Relaxed structures: amorphous SiO2/HfO2 with an oxide layer of 50% Li and 50% Te

Each slab has the added oxide between SiO2 below and HfO2 above. Learned potentials melted, quenched and relaxed it. DFT then relaxed only its middle, for up to 12 steps.

A slab (Hf24Li4O106Si24Te4), relaxed in r2SCAN:
162
Lattice="10.5 0 0 0 10.5 0 0 0 29" pbc="T T F"
O 7.549 8.555 5.319
O 9.002 6.321 5.5
O 10.416 8.448 5.456
O 5.518 10.246 5.663
O 6.22 2.295 5.851
Si 8.935 7.883 5.86
O 3.552 1.296 5.96
O 8.865 1.651 6.044
O 2.024 6.709 6.113
O 2.268 9.375 6.072
O 0.997 1.225 6.189
Si 5.123 1.172 6.341
O 8.237 4.099 6.31
O 0.493 4.634 6.259
Si 1.264 8.144 6.359
Si 6.49 9.203 6.398
Si 9.44 5.14 6.529
Si 2.34 0.419 6.595
Si 7.66 2.62 6.563
Si 10.136 1.412 7.014
Si 1.809 5.321 6.979
O 3.163 4.462 7.281
O 5.609 8.139 7.253
O 7.305 10.165 7.446
O 8.773 8.165 7.469
O 9.89 0.076 7.892
O 0.75 8.021 7.909
O 5.156 1.197 7.979
O 10.246 2.674 8.042
O 9.471 5.821 8.006
O 2.434 0.303 8.204
O 7.465 2.416 8.167
Si 8.641 9.618 8.171
O 1.423 5.681 8.532
O 5.323 3.706 8.679
Si 4.047 4.688 8.673
O 4.529 6.225 8.685
Si 0.167 6.698 8.705
Si 5.025 7.752 8.729
Si 6.013 2.256 8.876
O 3.753 8.69 9.146
Si 2.779 9.94 9.52
Si 10.393 2.481 9.736
O 6.256 7.986 9.769
O 8.398 9.527 9.756
O 3.296 4.367 10.024
O 10.184 7.137 10.151
O 0.534 1.086 10.267
O 0.813 3.669 10.335
O 6.034 1.791 10.391
O 1.529 9.385 10.38
O 3.569 0.491 10.474
O 8.965 2.551 10.552
Si 7.261 8.822 10.687
Si 2.191 4.002 11.141
Si 0.637 10.378 11.463
Li 3.207 6.591 11.587
O 6.516 9.946 11.574
Si 9.793 7.536 11.653
Si 6.092 1.003 11.792
O 5.051 6.588 11.839
O 8.178 8.001 11.773
Si 3.192 1.131 11.915
O 2.762 2.676 11.899
Si 8.867 2.066 12.112
O 2.184 5.18 12.196
O 10.465 8.93 12.183
O 9.623 0.6 12.274
O 1.885 0.339 12.493
O 4.694 1.075 12.625
O 7.316 1.748 12.566
O 10.085 6.331 12.624
Te 5.616 5.149 12.796
O 7.473 5.34 12.893
O 9.462 3.176 13.107
Hf 9.253 5.016 13.819
Hf 8.725 9.544 13.783
Li 2.171 4.609 13.942
O 5.25 5.93 14.507
O 7.038 10.13 14.612
O 8.885 7.829 14.722
O 10.041 10.333 14.919
O 0.537 4.745 14.952
O 3.396 3.83 15.321
O 6.307 3.306 15.429
O 4.255 1.385 15.679
O 8.454 1.827 15.661
O 8.453 5.171 15.686
Hf 6.213 1.142 15.803
Li 6.261 8.774 15.83
Te 10.332 1.467 15.875
O 2.163 6.421 15.991
Hf 5.092 4.745 16.09
Si 1.067 5.185 16.414
Hf 8.784 7.129 16.572
Te 3.016 2.523 16.677
Hf 7.966 3.519 16.871
O 6.916 7.502 16.977
O 5.767 10.101 17.088
O 1.795 4.084 17.325
O 10.424 5.924 17.292
Te 2.967 7.542 17.282
O 0.271 0.43 17.359
O 9.877 2.981 17.373
O 4.481 6.453 17.484
O 6.676 1.992 17.593
O 6.479 4.812 17.572
O 4.339 3.382 17.761
O 9.811 8.374 17.79
Hf 6.435 6.669 18.796
O 2.079 6.918 18.76
O 8.374 6.452 18.897
Hf 6.288 10.304 18.967
O 8.185 10.414 18.951
O 8.027 3.501 19.079
Hf 10.068 10.156 19.094
Hf 5.965 3.275 19.162
Hf 10.313 6.842 19.242
Hf 9.962 3.261 19.41
O 5.908 8.441 19.682
O 0.243 1.493 19.843
O 5.658 1.455 19.914
O 0.378 4.967 19.883
O 5.677 5.12 19.923
O 0.46 8.589 19.978
Li 3.048 6.383 20.28
O 9.612 3.261 21.541
O 4.361 6.754 21.55
O 9.613 6.753 21.54
O 4.365 10.254 21.548
O 9.616 10.253 21.54
O 4.36 3.257 21.55
O 1.64 3.249 21.742
O 6.887 3.253 21.745
O 1.64 6.749 21.744
O 6.889 6.752 21.746
O 1.642 10.25 21.739
O 6.89 10.252 21.741
Hf 0.53 1.498 22.024
Hf 5.777 1.501 22.034
Hf 0.526 4.999 22.027
Hf 5.775 5.003 22.035
Hf 0.53 8.498 22.025
Hf 5.778 8.502 22.034
Hf 3.111 3.248 23.134
Hf 8.365 3.252 23.128
Hf 3.112 6.748 23.134
Hf 8.366 6.75 23.129
Hf 3.112 10.248 23.132
Hf 8.366 10.251 23.126
O 4.408 1.502 23.506
O 9.66 1.504 23.494
O 4.405 5.003 23.509
O 9.658 5.004 23.501
O 4.408 8.501 23.505
O 9.66 8.501 23.496
O 1.966 1.497 23.555
O 7.22 1.501 23.555
O 1.965 4.997 23.557
O 7.218 5.002 23.558
O 1.966 8.5 23.556
O 7.219 8.503 23.556

A slab (Hf24Li4O106Si24Te4), relaxed in r2SCAN:
162
Lattice="10.5 0 0 0 10.5 0 0 0 29" pbc="T T F"
O 5.884 4.93 5.367
O 6.747 2.186 5.453
O 7.482 9.965 5.519
O 4.007 6.961 5.652
O 6.456 7.503 5.665
O 4.28 2.982 5.816
O 2.395 1.121 5.935
O 2.08 8.963 5.86
Si 5.82 3.424 6.023
O 1.711 3.65 6.019
O 1.597 6.34 5.989
Si 5.43 6.338 6.095
Si 7.099 0.85 6.32
Si 2.645 7.499 6.341
Si 7.484 8.54 6.331
O 9.919 5.189 6.439
O 8.898 7.745 6.378
Si 2.865 2.581 6.456
Si 1.023 4.974 6.63
Si 1.762 10.338 6.69
O 0.201 0.15 7.019
O 5.765 0.5 7.219
O 8.332 1.097 7.34
Si 9.241 6.435 7.268
O 6.34 3.605 7.564
O 5.428 6.012 7.71
O 2.886 7.628 7.946
O 7.07 8.876 7.879
O 7.943 5.783 7.959
Si 9.657 0.679 8.15
O 3.097 2.569 8.056
O 2.472 10.2 8.134
O 1.308 4.886 8.232
Si 6.574 5.019 8.347
O 10.321 6.966 8.389
Si 6.027 9.979 8.47
O 10.076 2.051 8.944
Si 3.154 8.936 8.868
O 4.735 9.194 8.998
O 9.396 9.962 9.181
Si 0.556 5.842 9.282
Si 3.204 2.494 9.666
O 6.614 0.252 9.778
O 6.449 4.974 9.914
O 4.367 1.428 10.039
O 9.865 5.073 10.041
O 1.81 2.039 10.31
O 1.613 6.422 10.324
O 2.646 8.774 10.4
Si 0.222 1.913 10.472
O 3.616 3.834 10.509
Si 5.801 1.244 10.761
Si 9.572 9.693 10.794
O 6.602 2.63 10.983
O 0.099 8.446 11.027
Si 1.558 7.828 11.132
O 10.416 0.529 11.229
Si 6.648 4.219 11.311
O 10.123 2.998 11.514
Si 9.662 4.54 11.54
O 8.29 9.445 11.669
O 8.088 4.624 11.917
Si 3.92 4.009 12.111
Li 6.564 9.132 12.145
O 5.402 4.693 12.236
O 5.632 0.587 12.259
O 0.121 5.354 12.538
O 1.896 7.375 12.667
O 2.759 4.877 12.797
O 4.028 2.578 12.878
Si 1.533 5.857 13.175
Si 5.19 1.601 13.537
O 6.944 8.232 13.803
O 6.414 2.445 14.103
Te 8.486 9.19 14.219
Te 8.682 2.45 14.427
O 8.718 4.32 14.546
O 9.637 7.772 14.496
O 4.439 0.629 14.626
O 1.252 5.847 14.768
Li 8.188 6.2 14.801
O 0.047 2.67 15.135
Li 0.901 7.882 15.301
Hf 0.054 4.578 15.748
O 3.881 6.201 15.661
O 2.415 9.468 15.763
Te 2.92 0.775 15.854
Te 5.29 7.46 15.904
O 6.564 6.05 15.969
O 7.981 9.372 16.074
O 8.12 2.122 16.165
Li 5.812 4.274 16.162
O 9.233 5.708 16.609
O 3.931 0.291 17.374
O 4.319 4.25 17.418
O 1.3 4.554 17.419
Hf 3.046 5.749 17.532
O 3.987 7.742 17.578
O 1.35 0.445 17.655
O 1.388 7.524 17.699
O 6.419 7.742 17.729
O 6.461 0.678 17.857
O 6.98 4.114 17.924
Hf 7.853 6.06 17.986
Hf 2.482 9.247 18.017
Hf 7.669 9.486 17.997
Hf 7.836 2.208 18.123
O 8.901 7.938 18.502
O 9.725 2.726 18.582
O 8.924 0.372 18.709
Hf 0.284 0.875 19.229
Hf 5.275 4.088 19.231
O 9.457 5.594 19.247
Hf 5.058 0.697 19.322
Hf 0.43 4.172 19.303
O 4.078 5.88 19.32
Hf 0.135 7.389 19.305
O 4.194 2.418 19.41
Hf 5.159 7.668 19.395
O 3.9 9.405 19.521
O 6.611 6.019 19.744
O 1.088 9.344 19.671
O 6.695 2.378 19.825
O 1.469 5.882 19.81
O 6.527 9.339 19.784
O 1.397 2.443 19.853
O 0.189 0.656 21.437
O 5.441 0.654 21.439
O 0.185 4.144 21.447
O 5.436 4.143 21.441
O 0.188 7.642 21.437
O 5.439 7.644 21.435
O 2.714 0.646 21.628
O 7.964 0.65 21.635
O 2.71 4.143 21.641
O 7.961 4.147 21.644
O 2.71 7.64 21.625
O 7.961 7.648 21.632
Hf 1.594 2.394 21.927
Hf 6.846 2.397 21.929
Hf 1.593 5.891 21.926
Hf 6.846 5.896 21.924
Hf 1.598 9.394 21.914
Hf 6.848 9.398 21.922
Hf 4.18 0.643 23.018
Hf 9.433 0.647 23.022
Hf 4.181 4.141 23.024
Hf 9.43 4.146 23.03
Hf 4.178 7.641 23.014
Hf 9.43 7.647 23.019
O 0.222 2.393 23.401
O 5.47 2.395 23.398
O 0.22 5.898 23.398
O 3.031 5.896 23.45
O 5.469 5.895 23.39
O 0.221 9.398 23.381
O 3.031 9.391 23.439
O 5.469 9.394 23.386
O 3.03 2.389 23.453
O 8.282 2.396 23.458
O 8.28 5.901 23.452
O 8.283 9.397 23.45

A slab (Hf24Li4O106Si24Te4), relaxed in r2SCAN:
162
Lattice="10.5 0 0 0 10.5 0 0 0 29" pbc="T T F"
O 0.84 8.941 5.269
O 9.098 7.178 5.512
O 3.725 9.862 5.533
O 5.346 7.885 5.589
O 6.382 10.398 5.723
O 1.665 0.791 5.836
O 8.989 4.465 5.774
O 8.192 1.866 5.929
O 2.261 3.598 6.001
O 4.191 5.452 5.965
O 6.791 5.821 5.989
Si 9.937 8.491 6.048
Si 2.143 9.735 5.974
O 8.937 9.77 6.138
Si 5.168 9.394 6.156
Si 8.383 5.905 6.258
Si 7.77 0.373 6.437
Si 5.375 6.476 6.387
Si 1.586 2.216 6.599
Si 9.028 3.075 6.626
O 0.037 2.566 6.804
Si 2.922 4.879 6.793
O 1.899 6.135 7.032
O 2.336 8.826 7.335
O 10.449 7.977 7.503
Si 1.474 7.513 7.811
O 5.347 9.317 7.785
O 8.534 5.994 7.884
O 7.542 0.557 8.033
O 2.355 1.893 7.985
O 5.153 6.781 7.984
O 8.458 3.424 8.124
O 3.437 4.273 8.223
Si 5.214 8.133 8.9
Si 2.932 2.97 9.038
Si 8.52 4.809 8.994
O 1.51 7.071 9.365
Si 7.764 0.559 9.621
O 3.832 8.45 9.622
O 9.981 4.788 9.676
O 4.177 2.251 9.805
O 1.388 9.805 9.944
O 8.889 9.861 9.869
O 6.384 7.778 9.986
O 1.821 3.508 10.099
O 7.383 5.219 10.076
O 8.572 1.861 10.199
O 6.262 0.563 10.316
Si 2.833 9.269 10.591
Si 10.355 9.696 10.61
Si 0.563 4.296 10.754
Si 4.822 1.175 10.883
Si 6.792 6.5 10.935
Si 1.161 7.197 10.955
O 3.711 0.008 11.109
O 10.343 8.152 11.152
Si 9.468 1.841 11.55
O 1.032 5.67 11.52
O 10.394 0.494 11.607
O 2.357 8.089 11.633
O 10.328 3.208 11.713
O 5.615 6.002 11.919
O 7.941 7.008 12.046
O 4.962 1.949 12.303
Te 4.826 4.008 12.464
O 8.383 1.692 12.737
O 6.306 3.833 13.605
Te 7.283 6.685 13.82
O 3.689 4.348 13.922
O 6.457 8.376 14.013
Si 8.892 1.225 14.193
O 4.13 9.763 14.327
O 10.436 1.819 14.376
O 9.217 10.182 14.551
Li 4.467 0.966 14.819
O 8.94 7.015 14.787
O 4.324 7.051 14.773
Si 5.002 8.595 14.873
O 7.902 1.771 15.313
Li 0.719 3.357 15.381
Te 0.606 0.287 15.47
Hf 6.714 3.36 15.531
O 8.138 4.748 15.554
Te 3.637 5.615 15.785
Si 9.26 5.827 15.941
O 0.227 5.144 15.999
O 5.436 1.907 16.184
O 5.309 4.804 16.225
O 1.543 1.776 16.261
Li 8.179 10.438 16.282
O 5.474 8.759 16.41
O 9.924 0.466 16.948
O 9.13 6.363 17.484
O 3.962 6.298 17.602
O 7.052 3.449 17.828
O 9.79 3.309 18.006
O 1.809 3.59 18.042
O 7.194 10.397 17.959
Hf 5.878 1.631 18.095
O 1.375 6.863 18.098
O 1.6 10.32 18.142
Hf 0.698 1.737 18.187
Hf 0.365 5.134 18.197
O 6.59 6.904 18.262
Hf 5.75 8.823 18.329
Hf 5.6 5.069 18.426
Li 0.606 8.606 18.513
O 4.619 0.212 18.659
O 4.639 3.114 18.677
O 4.099 8.419 19.347
O 9.37 8.595 19.267
Hf 8.277 6.882 19.436
Hf 8.402 3.349 19.476
Hf 2.818 6.857 19.465
O 9.629 1.416 19.599
Hf 2.992 3.575 19.647
Hf 2.887 10.165 19.566
Hf 8.422 10.314 19.608
O 9.463 5.205 19.716
O 4.191 5.288 19.85
O 2.027 1.675 19.933
O 7.026 1.687 19.949
O 6.97 4.997 19.977
O 1.634 5.129 20.045
O 1.719 8.563 20.121
O 6.952 8.715 20.052
O 2.892 3.369 21.687
O 8.141 3.38 21.679
O 2.894 6.875 21.686
O 8.144 6.866 21.679
O 2.89 10.371 21.687
O 8.138 10.368 21.678
O 0.366 3.373 21.873
O 5.614 3.373 21.874
O 0.369 6.874 21.878
O 5.617 6.872 21.871
O 0.364 10.373 21.873
O 5.613 10.373 21.874
Hf 1.484 1.623 22.169
Hf 6.73 1.623 22.162
Hf 1.486 5.123 22.169
Hf 6.737 5.122 22.164
Hf 1.486 8.624 22.171
Hf 6.733 8.623 22.161
Hf 4.152 3.371 23.269
Hf 9.399 3.372 23.263
Hf 4.154 6.871 23.267
Hf 9.399 6.87 23.265
Hf 4.149 10.371 23.27
Hf 9.397 10.371 23.262
O 2.857 1.621 23.641
O 8.107 1.624 23.627
O 2.863 5.124 23.639
O 8.11 5.124 23.64
O 2.86 8.624 23.643
O 8.108 8.62 23.631
O 0.047 1.622 23.691
O 5.3 1.622 23.694
O 0.051 5.12 23.693
O 5.304 5.121 23.692
O 0.049 8.624 23.694
O 5.303 8.621 23.69

A slab (Hf24Li4O106Si24Te4), relaxed in r2SCAN:
162
Lattice="10.5 0 0 0 10.5 0 0 0 29" pbc="T T F"
O 9.739 0.756 5.42
O 1.187 9.284 5.55
O 9.006 8.667 5.748
O 8.738 3.546 5.847
O 8.251 6.157 5.832
Si 10.173 9.781 6.006
O 3.973 8.956 6.149
O 2.245 6.961 6.207
O 6.047 0.08 6.265
Si 9.345 2.083 6.331
O 5.645 2.652 6.357
O 3.972 4.904 6.356
O 6.487 8.022 6.418
Si 2.411 8.58 6.422
Si 8.047 7.609 6.545
Si 8.325 4.835 6.769
Si 5.438 9.182 6.825
O 3.032 2.526 6.875
O 0.265 2.458 6.997
Si 4.377 3.445 6.988
Si 6.451 1.424 7.069
Si 2.793 5.747 7.135
O 8.058 1.578 7.191
Si 1.647 2.975 7.629
O 1.712 4.614 7.607
O 6.914 4.845 7.616
O 10.213 9.863 7.628
O 9.506 5.06 7.881
O 2.159 9.079 7.958
O 8.411 7.379 8.154
O 3.34 6.514 8.448
O 4.755 3.789 8.549
O 5.422 9.258 8.468
O 5.941 1.275 8.602
O 0.404 7.352 8.551
Si 0.667 8.96 8.571
Si 9.608 6.411 8.78
Si 6.05 4.673 8.997
O 1.731 2.239 9.059
O 5.66 6.125 9.503
Si 5.471 10.489 9.501
Si 4.155 6.583 9.898
Li 4.338 2.499 10.087
O 6.749 3.818 10.146
O 0.389 9.439 10.062
O 4.183 0.519 10.252
O 9.497 5.992 10.3
O 6.566 9.892 10.529
Si 1.319 2.525 10.64
O 0.785 4.026 10.896
O 3.506 5.448 10.897
O 4.473 7.878 10.885
O 7.776 1.651 11.093
O 0.37 1.292 11.182
O 2.737 2.303 11.368
Si 7.533 3.213 11.439
Si 0.874 10.232 11.373
Si 10.07 5.008 11.508
O 2.435 10.141 11.541
O 8.938 3.866 11.66
Te 7.878 10.38 11.767
Si 3.523 0.899 11.851
O 5.01 1.723 12.087
Si 5.342 7.828 12.328
Si 3.807 5.386 12.51
O 6.938 8.171 12.503
O 0.143 9.406 12.587
O 6.66 3.513 12.755
O 10.197 5.889 12.784
O 5.155 6.262 12.769
Li 8.772 7.056 13.024
O 4.082 3.939 13.12
Si 5.26 2.837 13.222
O 6.956 0.263 13.323
O 2.593 6.001 13.348
O 3.292 0.723 13.494
O 4.775 8.802 13.511
O 10.014 0.817 14.166
O 8.768 8.63 14.27
O 2.167 8.26 14.537
Te 10.443 9.455 14.489
Hf 6.759 9.153 14.626
O 5.437 2.454 14.769
Si 2.426 6.684 14.798
Hf 3.387 9.855 14.862
O 8.624 2.87 14.998
O 6.54 7.199 15.295
Te 10.357 2.307 15.364
O 1.346 5.942 15.706
O 3.847 6.652 15.688
O 5.253 10.148 15.665
O 7.876 0.164 15.792
O 1.788 0.304 15.788
Hf 6.989 2.024 15.85
Te 5.527 5.85 16.063
O 9.925 1.428 16.993
O 7.126 3.556 17.164
O 3.315 9.127 17.153
O 10.319 3.956 17.327
O 3.093 3.936 17.363
Hf 1.475 5.043 17.482
O 6.946 8.976 17.45
O 10.294 9.315 17.489
Hf 5.041 10.01 17.739
Hf 8.509 10.359 17.736
O 6.453 1.117 17.756
Li 8.598 4.902 17.801
O 5.714 6.431 17.841
Hf 1.776 10.333 17.769
O 3.71 0.943 18.214
O 8.691 6.7 18.517
O 1.321 6.66 18.575
O 1.38 1.493 18.838
Hf 10.216 2.642 18.937
Hf 3.194 2.743 18.944
Hf 6.911 2.722 18.98
Hf 6.958 7.67 18.961
Hf 10.313 7.871 18.991
O 8.602 1.352 19.103
Li 2.93 7.793 19.221
O 5.065 3.484 19.43
O 1.472 3.929 19.444
O 5.228 8.954 19.42
O 1.489 9.151 19.446
O 8.539 3.89 19.47
O 8.518 9.096 19.462
O 3.302 2.627 21.1
O 6.79 2.625 21.103
O 10.277 2.627 21.098
O 3.312 7.879 21.093
O 6.802 7.876 21.098
O 10.292 7.877 21.096
O 3.3 5.154 21.296
O 6.796 5.155 21.301
O 10.295 5.152 21.296
O 3.298 10.406 21.287
O 6.796 10.406 21.295
O 10.293 10.405 21.289
Hf 1.545 4.046 21.58
Hf 5.048 4.041 21.589
Hf 8.542 4.04 21.586
Hf 1.546 9.296 21.573
Hf 5.048 9.292 21.577
Hf 8.544 9.291 21.579
Hf 3.294 1.377 22.681
Hf 6.792 1.378 22.688
Hf 10.289 1.378 22.68
Hf 3.303 6.632 22.681
Hf 6.801 6.632 22.688
Hf 10.298 6.63 22.682
O 1.537 2.676 23.047
O 1.553 7.93 23.045
O 1.543 0.237 23.099
O 5.04 0.232 23.104
O 8.545 0.232 23.106
O 5.042 2.674 23.066
O 8.536 2.675 23.064
O 1.549 5.49 23.105
O 5.048 5.486 23.113
O 8.551 5.484 23.11
O 5.053 7.928 23.056
O 8.549 7.927 23.058

A slab (Hf24Li4O106Si24Te4), relaxed in r2SCAN:
162
Lattice="10.5 0 0 0 10.5 0 0 0 29" pbc="T T F"
O 0.157 7.94 5.441
O 8.508 2.124 5.474
O 2.84 7.321 5.524
O 8 7.351 5.484
O 0.565 1.267 5.628
O 2.162 9.77 5.638
O 5.884 2.443 5.713
O 5.411 6.386 5.689
O 3.276 1.653 5.845
O 7.429 4.682 5.842
O 9.048 9.944 5.839
Si 1.643 8.293 6.021
Si 9.534 1 6.107
Si 7.337 3.072 6.147
Si 9.2 8.319 6.091
Si 6.974 6.236 6.16
Si 1.981 0.748 6.253
Si 3.934 6.487 6.383
O 3.195 5.057 6.608
Si 4.66 1.943 6.663
O 4.979 0.571 7.479
O 1.437 8.235 7.618
O 9.583 1.3 7.71
O 9.196 7.953 7.693
O 7.467 2.858 7.755
O 4.41 3.12 7.752
O 7.012 6.582 7.762
O 4.149 7.168 7.825
O 1.915 0.639 7.899
Si 3.121 4.091 7.896
O 1.792 3.168 8.028
O 7.395 0.229 8.325
Si 8.22 1.629 8.513
Si 5.835 0.018 8.732
Si 8.152 7.243 8.722
Si 1.863 1.843 8.991
O 5.425 9.017 9.122
O 3.197 4.967 9.23
Si 1.485 8.215 9.205
O 9.034 5.98 9.323
Si 4.368 7.8 9.277
O 1.022 6.745 9.65
O 2.984 8.46 9.771
O 0.524 9.3 9.845
O 7.743 8.242 9.914
O 5.679 1.037 9.957
O 0.614 1.377 10.001
O 3.146 1.951 9.956
O 8.464 2.321 10
Si 10.335 5.904 10.3
O 4.78 6.631 10.375
O 0.502 4.468 10.747
Si 3.873 5.291 10.654
Si 0.194 0.012 10.85
O 4.579 3.885 11.12
O 9.146 10.017 11.314
Si 3.661 2.533 11.376
Si 8.191 3.088 11.445
Si 7.88 8.962 11.381
Si 5.994 0.959 11.525
O 7.905 4.742 11.519
O 9.861 6.554 11.71
O 2.696 5.554 11.757
O 6.625 9.975 11.828
O 6.901 2.217 11.977
Si 1.525 4.427 12.057
O 1.094 0.081 12.182
O 4.527 1.375 12.165
O 2.346 3.007 12.199
Si 8.451 6.102 12.41
O 7.728 7.631 12.382
O 9.277 2.809 12.617
O 0.75 4.622 13.433
O 8.611 5.546 13.906
Te 1.038 9.75 13.993
O 9.899 0.168 14.303
Hf 9.627 3.828 14.268
O 5.458 3.998 14.43
O 2.186 0.497 14.721
Te 6.112 2.272 14.699
Li 1.926 2.38 15.052
Te 4.498 5.782 15.237
O 7.769 2.843 15.494
O 0.308 3.096 15.644
Te 6.291 8.643 15.567
O 7.153 10.453 15.567
O 6.194 6.495 15.839
O 3.871 7.532 16.011
O 0.345 9.03 16.003
O 8.072 8.207 16.114
Hf 9.136 10.246 16.123
O 4.993 1.795 16.161
Li 3.059 0.443 16.322
O 3.808 4.718 16.62
O 2.4 2.338 17.053
O 9.425 1.429 17.224
O 5.888 8.879 17.494
O 6.089 3.808 17.62
O 9.312 4.047 17.574
O 2.512 9.539 17.616
Hf 0.507 2.714 17.688
Hf 7.787 2.718 17.655
Hf 4.182 2.921 17.709
Hf 0.71 8.319 17.878
Hf 3.777 7.818 17.995
O 9.36 9.399 18.03
Hf 8.009 7.902 18.196
O 2.084 6.887 18.279
O 9.819 6.859 18.289
O 7.035 1.162 18.586
O 4.207 1.09 18.828
O 4.824 6.482 18.91
O 0.883 1.276 19.068
O 7.581 6.206 19.144
Hf 9.407 5.113 19.242
Hf 5.854 10.299 19.238
Hf 2.429 0.121 19.33
Hf 5.954 4.988 19.281
O 0.654 4.034 19.41
Li 9.869 0.077 19.494
Li 2.445 5.311 19.458
O 4.234 3.803 19.586
O 7.8 3.715 19.658
O 7.382 8.983 19.714
O 0.913 9.136 19.71
O 4.138 9.102 19.684
O 2.455 5.009 21.346
O 5.952 5.016 21.343
O 9.453 5.01 21.341
O 2.456 10.257 21.345
O 5.953 10.265 21.341
O 9.45 10.261 21.342
O 2.453 2.48 21.537
O 5.952 2.488 21.535
O 9.454 2.483 21.537
O 2.452 7.73 21.539
O 5.953 7.738 21.542
O 9.453 7.733 21.532
Hf 0.704 3.597 21.827
Hf 4.202 3.601 21.827
Hf 7.703 3.601 21.824
Hf 0.703 8.847 21.824
Hf 4.201 8.849 21.829
Hf 7.703 8.851 21.825
Hf 2.452 1.011 22.929
Hf 5.952 1.015 22.925
Hf 9.451 1.012 22.927
Hf 2.452 6.261 22.93
Hf 5.952 6.264 22.93
Hf 9.452 6.263 22.924
O 0.702 4.967 23.298
O 4.204 4.968 23.302
O 7.703 4.969 23.298
O 0.701 10.217 23.296
O 4.204 10.218 23.302
O 7.703 10.219 23.3
O 0.702 2.158 23.356
O 4.202 2.16 23.353
O 7.701 2.162 23.351
O 0.7 7.409 23.353
O 4.2 7.41 23.357
O 7.705 7.412 23.352

A slab (Hf24Li4O106Si24Te4), relaxed in r2SCAN:
162
Lattice="10.5 0 0 0 10.5 0 0 0 29" pbc="T T F"
O 2.934 7.616 5.137
O 2.021 5.082 5.29
O 2.283 10.496 5.505
O 10.009 3.853 5.656
O 4.697 5.555 5.695
Si 3.159 6.142 5.821
O 1.854 2.555 5.91
O 7.084 4.106 5.911
Si 2.674 8.983 6.019
Si 1.091 3.98 6.089
O 6.705 0.15 6.269
Si 2.622 1.268 6.489
O 4.266 1.364 6.476
Si 8.585 3.684 6.502
O 9.384 10.019 6.465
Si 6.032 5.204 6.585
O 4.204 9.258 6.596
O 8.49 2.088 6.846
O 6.965 6.523 6.838
O 1.292 8.655 6.85
Si 5.177 0.056 6.875
Si 8.154 0.487 6.996
O 9.471 7.399 7.069
Si 10.236 8.835 7.261
O 2.877 6.383 7.408
O 1.141 4.42 7.655
O 8.774 4.814 7.682
Si 8.352 6.4 7.701
O 2.164 1.002 8.048
O 5.543 4.683 8.058
O 5.476 10.496 8.438
Si 2.068 5.465 8.471
O 8.065 0.122 8.575
O 10.206 9.215 8.842
O 7.989 6.925 9.165
O 3.231 4.677 9.251
Si 4.803 5.018 9.437
O 5.013 6.615 9.647
Si 2.46 1.103 9.668
O 1.141 6.187 9.669
Si 9.119 10.098 9.657
Si 5.261 0.082 10.007
O 4.048 1.174 10.09
O 1.773 2.463 10.185
O 9.674 0.921 10.398
O 5.332 4.087 10.638
O 4.935 9.112 10.589
O 1.936 10.412 10.625
Si 8.148 7.467 10.66
O 8.449 9.067 10.714
O 6.498 0.686 10.861
Si 5.192 7.549 10.959
Si 0.547 6.748 11.113
O 9.403 6.642 11.278
O 0.908 8.298 11.264
O 6.75 7.296 11.461
Si 1.792 2.812 11.783
O 2.592 4.216 11.933
Si 9.842 1.24 11.985
O 4.103 7.08 12.015
Si 1.404 9.648 11.975
Hf 4.556 3.244 12.239
O 0.248 2.571 12.26
Si 6.847 0.837 12.449
O 2.923 1.926 12.548
O 1.041 6.114 12.524
O 8.37 1.389 12.642
O 0.092 10.441 12.575
O 5.774 1.878 13.04
Hf 3.008 5.911 13.162
O 2.369 9.493 13.249
O 6.684 9.88 13.187
Li 3.494 0.482 13.472
O 4.698 4.723 13.456
Li 10.278 6.119 14.128
Te 7.891 8.878 14.341
Li 5.987 5.641 14.465
O 3.021 7.304 14.59
O 6.885 7.328 14.627
O 2.409 4.948 14.968
O 3.314 0.418 15.33
Hf 2.43 9.066 15.405
O 1.423 2.61 15.754
O 10.361 4.797 15.759
O 9.607 7.207 15.806
O 7.136 9.55 15.881
Si 1.374 4.181 15.971
O 0.603 9.709 15.972
O 5.283 5.97 16.179
Hf 3.337 6.308 16.454
Te 3.412 1.844 16.553
O 4.285 8.387 16.555
Si 9.572 5.877 16.748
Hf 6.125 7.701 16.706
O 1.8 7.656 16.901
Li 0.273 1.616 17.04
O 8.201 5.199 17.293
O 2.005 4.782 17.355
Hf 10.464 8.587 17.476
O 4.463 0.766 17.782
O 2.062 1.331 17.757
O 8.155 8.079 17.766
O 7.39 2.1 17.917
O 10.416 6.337 18.089
O 9.939 3.039 18.319
O 9.301 0.014 18.355
Te 7.354 0.295 18.393
O 3.612 6.21 18.53
O 6.12 7.021 18.683
Hf 8.09 3.788 18.769
O 1.3 9.476 18.859
Hf 3.075 0.104 19.117
Hf 1.698 6.049 19.159
Te 8.048 7.245 19.495
O 9.776 8.235 19.705
O 4.404 9.132 19.729
Hf 0.195 2.91 20.141
Hf 4.663 6.957 20.124
O 6.93 0.565 20.218
O 6.601 3.781 20.193
O 1.696 4.407 20.196
O 1.49 1.131 20.321
Hf 10.363 10.094 20.315
O 9.141 4.259 20.485
O 2.59 7.346 20.497
O 4.043 1.115 20.622
O 7.199 8.51 20.602
O 9.438 1.333 20.749
O 4.249 5.182 21.323
Hf 5.279 10.079 21.365
Hf 5.239 3.174 21.524
O 6.664 6.305 21.694
O 4.687 7.881 21.968
O 1.159 9.69 21.967
O 0.795 3.046 22.092
O 1.014 6.305 22.107
O 9.17 9.665 22.09
Hf 2.371 1.054 22.229
O 6.059 1.605 22.331
Hf 8.01 4.733 22.346
O 9.056 6.524 22.345
Hf 7.977 0.911 22.381
O 3.419 2.872 22.381
Hf 2.314 4.666 22.406
Hf 2.602 8.09 22.415
O 8.665 2.829 22.586
O 6.67 9.827 22.75
O 3.598 10.014 22.653
Hf 7.673 8.033 22.752
O 6.101 4.246 23.126
Hf 5.227 6.11 23.205
O 3.232 6.257 23.467
Hf 10.478 9.763 23.68
Hf 10.302 2.878 23.786
Hf 10.417 6.416 23.805
O 1.19 1.095 23.892
O 1.271 8.142 24.046
O 9.186 0.913 24.074
O 1.183 4.521 24.115
O 9.206 4.704 24.127
O 6.503 7.237 24.157
O 9.244 8.174 24.23
